Relaxed point defects in CuLi5S3 (C2/c)

Each is one defect in a periodic cell, named by the atoms that it adds and removes. Nearby atoms may have rearranged, and its site needn't be the most stable one. Unless it was free, the lattice is the bulk crystal's, which may come from another functional.

Ni in place of one Cu atom (Cu7Li40NiS24, charge +1, atomic moments summing to 1.8 μB), relaxed in r2SCAN:
72
Lattice="2.5196 5.6348 -7.5622 2.5196 -5.6348 -7.5622 -12.5897 0 0.0052" pbc="T T T"
S -3.753 -0.011 -13.857
Ni 4.417 1.34 -13.264
Cu -1.886 -1.365 -13.234
S -0.021 -0.011 -12.61
Li -4.359 -1.411 -11.975
Li 1.88 -1.408 -11.98
Li -4.377 1.379 -11.941
Li 1.845 1.42 -11.945
S 3.785 0.043 -11.369
S -2.534 2.811 -11.341
Li -6.912 -1.405 -10.71
Li -0.656 -1.402 -10.742
Li -6.907 1.423 -10.661
Li -0.684 1.405 -10.693
S 1.291 -2.78 -10.092
S -5.015 0.018 -10.066
S 1.278 2.85 -10.062
Li -3.143 -1.426 -9.457
Cu 3.143 -1.461 -9.433
Cu -3.15 1.365 -9.445
Li 3.139 1.428 -9.431
Li -3.15 4.21 -9.448
Cu 3.14 4.198 -9.437
S -7.57 -2.781 -8.846
S -1.276 0.008 -8.822
S -7.584 2.852 -8.817
Li -5.606 -4.23 -8.211
Li 0.607 -4.209 -8.248
Li -5.631 -1.406 -8.161
Li 0.66 -1.394 -8.22
Li -5.628 1.404 -8.175
Li 0.634 1.408 -8.169
Li -5.638 4.231 -8.166
Li 0.61 4.219 -8.204
S 2.519 -5.616 -7.565
S -3.759 -2.823 -7.562
S 2.521 0.001 -7.571
S -3.78 2.814 -7.557
Li -1.917 -4.255 -6.961
Li -8.13 -4.212 -6.958
Li -8.191 -1.4 -6.967
Li -1.914 1.405 -6.958
Li -1.944 -1.393 -6.935
Li -8.203 1.406 -6.913
Li -8.162 4.216 -6.926
Li -1.935 4.223 -6.928
S 0.085 -2.882 -6.271
S -6.283 -0.033 -6.287
S 0.016 2.8 -6.298
Li -4.407 -4.209 -5.67
Cu -4.408 -1.364 -5.671
Li 1.888 -1.348 -5.673
Li -4.407 1.412 -5.672
Cu 1.887 1.462 -5.67
Li 1.886 4.15 -5.669
S -8.901 -2.883 -5.066
S -2.531 -0.032 -5.056
S -8.829 2.8 -5.048
Li -6.87 -1.393 -4.402
Li -0.619 -1.401 -4.37
Li -6.9 1.405 -4.385
Li -0.61 1.406 -4.434
S 1.257 0.002 -3.779
S -5.033 2.815 -3.786
Li -3.18 -1.408 -3.183
Li -9.445 1.41 -3.178
Li -3.188 1.402 -3.171
Li -9.478 -1.396 -3.121
S -7.538 0.009 -2.52
Cu -5.664 1.365 -1.9
Li 0.642 1.428 -1.931
S -3.798 0.019 -1.276

Ni in place of one Cu atom (Cu7Li40NiS24, charge +3, atomic moments summing to 3.5 μB), loosely relaxed in r2SCAN:
72
Lattice="2.5196 5.6348 -7.5622 2.5196 -5.6348 -7.5622 -12.5897 0 0.0052" pbc="T T T"
S -3.74 -0.035 -13.849
Ni 4.416 1.383 -13.256
Cu -1.888 -1.396 -13.229
S -0.038 -0.035 -12.612
Li -4.4 -1.413 -11.967
Li 1.899 -1.402 -11.975
Li -4.403 1.392 -11.977
Li 1.855 1.413 -11.947
S 3.788 0.06 -11.375
S -2.532 2.818 -11.334
Li -6.934 -1.39 -10.718
Li -0.632 -1.4 -10.714
Li -6.913 1.429 -10.67
Li -0.649 1.417 -10.714
S 1.299 -2.766 -10.081
S -4.998 0.044 -10.071
S 1.295 2.873 -10.065
Li 3.155 -4.207 -9.472
Li -3.141 -1.395 -9.461
Cu -3.143 1.376 -9.461
Cu 3.16 4.177 -9.493
Cu 3.136 -1.46 -9.414
Li 3.144 1.422 -9.443
S -7.583 -2.764 -8.845
S -1.286 0.04 -8.836
S -7.589 2.873 -8.829
Li -5.635 -4.216 -8.199
Li 0.618 -4.207 -8.234
Li -5.646 -1.407 -8.191
Li 0.643 -1.406 -8.198
Li -5.651 1.407 -8.179
Li 0.64 1.415 -8.184
Li -5.655 4.233 -8.18
Li 0.632 4.237 -8.189
S 2.514 -5.608 -7.557
S -3.759 -2.816 -7.578
S 2.513 -0.016 -7.551
S -3.78 2.809 -7.546
Li -8.148 -4.221 -6.958
Li -1.895 -4.243 -6.94
Li -8.193 -1.423 -6.94
Li -1.908 -1.411 -6.943
Li -8.203 1.401 -6.93
Li -1.892 1.397 -6.936
Li -8.187 4.226 -6.929
Li -1.904 4.219 -6.929
S 0.073 -2.89 -6.27
S -6.269 -0.061 -6.284
S 0.031 2.78 -6.288
Li -4.406 -4.228 -5.675
Cu -4.411 -1.365 -5.657
Li 1.887 -1.399 -5.677
Li -4.409 1.375 -5.669
Cu 1.885 1.454 -5.665
Li 1.886 4.19 -5.669
S -8.893 -2.885 -5.058
S -2.55 -0.06 -5.052
S -8.849 2.782 -5.05
Li -6.917 -1.412 -4.392
Li -0.625 -1.422 -4.412
Li -6.926 1.395 -4.419
Li -0.618 1.403 -4.409
S 1.265 -0.019 -3.801
S -5.036 2.81 -3.791
Li -9.447 1.417 -3.15
Li -3.154 1.407 -3.168
Li -9.449 -1.403 -3.148
Li -3.163 -1.406 -3.141
S -7.52 0.038 -2.513
Li -5.67 -1.398 -1.883
Cu -5.664 1.381 -1.9
S -3.812 0.039 -1.278

Ni in place of one Cu atom (Cu7Li40NiS24, atomic moments summing to 1 μB), loosely relaxed in r2SCAN:
72
Lattice="2.5196 5.6348 -7.5622 2.5196 -5.6348 -7.5622 -12.5897 0 0.0052" pbc="T T T"
S -3.749 -0.017 -13.858
Cu -1.884 -1.358 -13.235
Li 4.411 -1.38 -13.239
S -0.018 -0.016 -12.614
Li -4.372 -1.408 -11.983
Li 1.91 -1.4 -11.957
Li 1.91 1.416 -11.982
Li -4.376 1.4 -11.947
S 3.78 0.031 -11.345
Li -6.947 -1.398 -10.708
Li -0.641 -1.404 -10.74
Li -6.931 1.416 -10.729
Li -0.655 1.41 -10.705
S 1.29 -2.791 -10.083
S -5.011 0.017 -10.073
S 1.284 2.841 -10.073
Li -3.142 -1.421 -9.454
Cu -3.143 1.361 -9.454
Li -3.146 4.213 -9.455
Cu 3.149 -1.445 -9.449
Li 3.148 1.405 -9.449
Cu 3.146 4.195 -9.446
S -7.573 -2.791 -8.837
S -1.274 0.017 -8.831
S -7.575 2.842 -8.828
Li -5.633 -4.225 -8.204
Li 0.639 -4.222 -8.182
Li -5.646 -1.405 -8.169
Li 0.658 -1.413 -8.201
Li -5.636 1.409 -8.201
Li 0.649 1.412 -8.17
Li -5.647 4.23 -8.17
Li 0.657 4.236 -8.204
S 2.524 -5.61 -7.577
S -3.779 -2.817 -7.567
S 2.519 -0.003 -7.56
S -3.776 2.818 -7.563
Li -1.912 -4.234 -6.963
Li -8.197 -1.414 -6.952
Li -1.903 1.408 -6.959
Li -8.196 4.234 -6.954
Li -8.195 -4.224 -6.925
Li -1.919 -1.413 -6.927
Li -8.21 1.411 -6.922
Li -1.916 4.227 -6.926
S -0.002 -2.858 -6.307
S -6.276 -0.019 -6.292
S 0.026 2.806 -6.297
Li -4.404 -4.21 -5.673
Ni 1.892 -4.209 -5.677
Cu -4.405 -1.357 -5.671
Li 1.889 -1.434 -5.672
Li -4.405 1.421 -5.673
Cu 1.89 1.455 -5.671
S -2.535 -0.018 -5.053
S -8.833 2.806 -5.051
S -8.807 -2.86 -5.042
Li -6.89 -1.413 -4.418
Li -0.608 -1.414 -4.392
Li -6.905 1.408 -4.387
Li -0.599 1.41 -4.427
S -5.03 -2.816 -3.78
S 1.264 0 -3.793
S -5.032 2.817 -3.783
Li -3.161 -1.406 -3.178
Li -9.455 1.412 -3.178
Li -9.471 -1.413 -3.146
Li -3.173 1.409 -3.146
S -7.534 0.017 -2.516
Cu -5.666 1.361 -1.893
Li 0.636 1.403 -1.906
S -3.8 0.017 -1.275

Ni in place of one Cu atom (Cu7Li40NiS24, charge +2, atomic moments summing to 2.7 μB), relaxed in r2SCAN:
72
Lattice="2.5196 5.6348 -7.5622 2.5196 -5.6348 -7.5622 -12.5897 0 0.0052" pbc="T T T"
S -3.74 -0.021 -13.857
Ni 4.418 1.339 -13.264
Cu -1.886 -1.392 -13.232
S -0.035 -0.021 -12.611
Li -4.384 -1.411 -11.975
Li 1.892 -1.405 -11.975
Li -4.397 1.389 -11.96
Li 1.852 1.42 -11.942
S 3.788 0.053 -11.377
S -2.541 2.824 -11.322
Li -6.927 -1.399 -10.714
Li -0.64 -1.403 -10.725
Li -6.914 1.428 -10.666
Li -0.666 1.416 -10.698
S 1.294 -2.773 -10.089
S -5.006 0.028 -10.07
S 1.286 2.857 -10.065
Li -3.141 -1.409 -9.463
Cu -3.149 1.377 -9.452
Cu 3.139 -1.46 -9.424
Li 3.142 1.428 -9.44
Li -3.151 4.23 -9.442
Cu 3.144 4.197 -9.448
S -7.578 -2.773 -8.846
S -1.284 0.024 -8.825
S -7.584 2.855 -8.819
Li -5.622 -4.217 -8.208
Li 0.615 -4.204 -8.243
Li -5.644 -1.409 -8.184
Li 0.66 -1.4 -8.206
Li -5.649 1.402 -8.179
Li 0.641 1.413 -8.178
Li -5.654 4.23 -8.181
Li 0.625 4.225 -8.199
S 2.517 -5.606 -7.558
S -3.753 -2.811 -7.578
S 2.517 -0.001 -7.568
S -3.779 2.813 -7.547
Li -8.138 -4.214 -6.963
Li -8.204 -1.413 -6.957
Li -1.899 -4.245 -6.945
Li -1.913 -1.405 -6.939
Li -8.209 1.405 -6.923
Li -1.896 1.401 -6.942
Li -8.175 4.219 -6.931
Li -1.911 4.224 -6.927
S 0.094 -2.896 -6.266
S -6.278 -0.056 -6.285
S 0.024 2.792 -6.296
Li -4.406 -4.208 -5.671
Cu -4.409 -1.352 -5.668
Li 1.888 -1.367 -5.673
Li -4.407 1.385 -5.672
Cu 1.886 1.449 -5.667
Li 1.887 4.16 -5.67
S -8.91 -2.896 -5.068
S -2.537 -0.054 -5.055
S -8.838 2.792 -5.048
Li -6.904 -1.404 -4.396
Li -0.608 -1.414 -4.383
Li -6.917 1.401 -4.404
Li -0.606 1.406 -4.422
S 1.26 0.002 -3.785
S -5.033 2.813 -3.8
Li -3.166 -1.408 -3.158
Li -9.451 1.414 -3.165
Li -3.166 1.403 -3.169
Li -9.479 -1.403 -3.134
S -7.529 0.026 -2.518
Cu -5.665 1.37 -1.897
Li 0.64 1.429 -1.923
S -3.805 0.031 -1.275

Ni in place of one Cu atom (Cu15Li80NiS48, charge -1), relaxed in r2SCAN:
144
Lattice="-12.5897 0 0.0052 2.5196 11.2696 -7.5622 2.5196 -11.2696 -7.5622" pbc="T T T"
S -3.771 -0.016 -13.865
Li 4.421 -1.24 -13.286
Cu -1.898 -1.348 -13.242
Li -1.896 1.417 -13.24
Ni 4.281 1.78 -12.857
S -6.317 -2.816 -12.625
S -0.025 -0.015 -12.613
S -6.325 2.815 -12.587
Li -4.398 -4.215 -11.956
Li 1.924 -4.206 -11.999
Li -4.388 -1.398 -11.994
Li 1.937 -1.378 -11.958
Li -4.423 1.426 -11.967
Li 1.927 1.423 -11.991
Li -4.421 4.204 -11.988
Li 1.949 4.191 -11.952
S 3.779 0.039 -11.358
S -2.52 -2.817 -11.345
S -2.517 2.817 -11.348
Li -6.94 -4.206 -10.75
Li -0.64 -1.405 -10.752
Li -0.655 -4.223 -10.706
Li -6.978 -1.378 -10.728
Li -6.945 1.421 -10.746
Li -0.649 1.415 -10.712
Li -6.997 4.186 -10.732
Li -0.638 4.227 -10.746
S -5.018 -5.615 -10.081
S 1.283 -2.797 -10.09
S -5.008 0.015 -10.075
S 1.266 2.849 -10.06
S -5.008 5.647 -10.079
Cu 3.146 -7.089 -9.454
Cu -3.144 -4.275 -9.462
Li 3.149 -4.222 -9.463
Li -3.146 -1.418 -9.46
Cu 3.163 -1.409 -9.505
Cu -3.146 1.362 -9.466
Li 3.162 1.419 -9.501
Li -3.147 4.215 -9.465
Cu -3.15 6.996 -9.456
Li 3.151 7.035 -9.469
Li -3.147 -7.056 -9.443
Cu 3.143 4.184 -9.448
S -7.545 8.438 -8.856
S -7.588 -8.438 -8.829
S -1.281 -5.62 -8.835
S -7.572 -2.796 -8.839
S -1.275 0.017 -8.833
S -7.573 2.849 -8.804
S -1.28 5.654 -8.831
Li -5.678 -9.858 -8.187
Li 0.663 -7.074 -8.17
Li -5.664 -7.047 -8.167
Li -5.639 -4.225 -8.206
Li 0.648 -4.23 -8.185
Li -5.65 -1.404 -8.181
Li 0.672 -1.405 -8.221
Li -5.641 1.415 -8.212
Li 0.656 1.418 -8.176
Li -5.653 4.232 -8.179
Li 0.656 4.235 -8.202
Li -5.63 7.04 -8.215
Li 0.648 7.054 -8.182
Li 0.674 9.848 -8.245
Li -5.65 9.861 -8.171
Li 0.749 -9.879 -8.028
S -3.787 -8.454 -7.567
S 2.52 -5.623 -7.578
S -3.776 -2.814 -7.566
S 2.524 0.008 -7.579
S -3.775 2.82 -7.564
S 2.518 5.647 -7.563
S -3.772 8.454 -7.564
Li -1.906 -4.238 -6.962
Li -8.201 -1.407 -6.974
Li -1.901 1.411 -6.963
Li -8.2 4.235 -6.951
Li -1.896 7.055 -6.962
Li -8.194 9.85 -7
Li -8.402 -9.872 -6.873
Li -1.877 -9.844 -6.948
Li -8.222 -7.071 -6.931
Li -1.886 -7.069 -6.899
Li -8.207 -4.232 -6.933
Li -1.911 -1.409 -6.929
Li -8.216 1.418 -6.93
Li -1.917 4.232 -6.926
Li -8.209 7.054 -6.932
Li -1.908 9.874 -6.923
S 0.012 -8.456 -6.276
S -6.276 -5.649 -6.299
S 0.023 -2.836 -6.315
S -6.272 -0.012 -6.297
S 0.022 2.81 -6.297
S -6.269 5.625 -6.292
S 0.028 8.454 -6.311
Cu -4.41 -6.994 -5.673
Li 1.887 -7.031 -5.677
Li -4.407 -4.217 -5.676
Cu 1.89 -4.181 -5.682
Cu -4.404 -1.36 -5.677
Li 1.897 -1.4 -5.7
Li -4.401 1.424 -5.667
Cu 1.892 1.449 -5.687
Cu -4.406 4.275 -5.67
Li 1.889 4.251 -5.676
Li -4.406 7.063 -5.675
Cu 1.889 7.134 -5.684
S -2.545 -5.651 -5.055
S -8.826 -2.836 -5.061
S -2.534 -0.013 -5.05
S -2.538 5.624 -5.052
S -8.835 2.811 -5.047
Li -6.906 -4.237 -4.391
Li -0.605 -4.243 -4.44
Li -6.899 -1.408 -4.425
Li -0.605 -1.419 -4.399
Li -6.907 1.411 -4.384
Li -0.595 1.412 -4.425
Li -6.894 4.23 -4.419
Li -0.61 4.23 -4.382
S 1.257 -5.613 -3.782
S -5.039 -2.812 -3.788
S 1.274 -0.007 -3.832
S -5.032 2.819 -3.778
S 1.259 5.65 -3.794
Li -9.449 -4.242 -3.185
Li -3.178 -4.233 -3.156
Li -9.473 -1.416 -3.152
Li -3.162 -1.408 -3.178
Li -9.465 1.413 -3.178
Li -3.153 4.227 -3.168
Li -3.156 1.414 -3.105
Li -9.482 4.231 -3.135
S -1.249 -2.833 -2.558
S -7.54 0.019 -2.515
S -1.232 2.832 -2.513
Cu 0.634 -1.48 -1.916
Li -5.662 -1.414 -1.889
Cu -5.667 1.356 -1.873
Li 0.636 1.368 -1.923
S -3.793 0.015 -1.265
S 0.043 -0.103 -0.154
